Relaxed surfaces of Pt3Sb2Bi (Cmcm)

Miller indices refer to the conventional cell with roughly a = 4.2 Å, b = 21.9 Å, c = 5.5 Å. A slab's termination, or an adsorbate's site, needn't be the most stable one. Unless it was free, the lattice is the bulk crystal's, which may come from another functional.

A (010) slab (2 Bi, 6 Pt and 4 Sb atoms), relaxed in RPBE:
12
Lattice="4.3051 0 0 0 5.6026 0 0 0 24.5128" pbc="T T F"
Bi 0 1.401 7.446
Pt 2.153 2.808 8.749
Pt 2.153 5.596 8.749
Sb 0 4.202 9.731
Sb 2.153 1.401 11.12
Pt 0 0 12.256
Pt 0 2.801 12.256
Sb 2.153 4.202 13.393
Sb 0 1.401 14.782
Pt 2.153 0.007 15.764
Pt 2.153 2.795 15.764
Bi 0 4.202 17.067

A (010) slab with H added as an adsorbate (4 Bi, 1 H, 12 Pt and 8 Sb atoms), relaxed in RPBE with the first 16 atoms held:
25
Lattice="4.3051 5.6026 0 -4.3051 5.6026 0 0 0 24.5128" pbc="T T F"
Bi 0 1.401 6.196
Bi 0 7.003 6.196
Pt -2.153 2.808 7.499
Pt 2.153 2.808 7.499
Pt -2.153 5.596 7.499
Pt 2.153 5.596 7.499
Sb 0 4.202 8.481
Sb 0 9.805 8.481
Sb -2.153 7.003 9.87
Sb 2.153 7.003 9.87
Pt 0 0 11.006
Pt 0 2.801 11.006
Pt 0 5.603 11.006
Pt 0 8.404 11.006
Sb -2.153 4.202 12.143
Sb 2.153 4.202 12.143
Sb 0.03 1.401 13.496
Sb -0.029 7.003 13.497
Pt 2.153 2.811 14.529
Pt -2.152 5.593 14.529
Pt 2.153 5.611 14.596
Pt 2.153 8.395 14.596
H 2.155 7.003 15.705
Bi 0 4.202 15.89
Bi 0 9.804 15.89
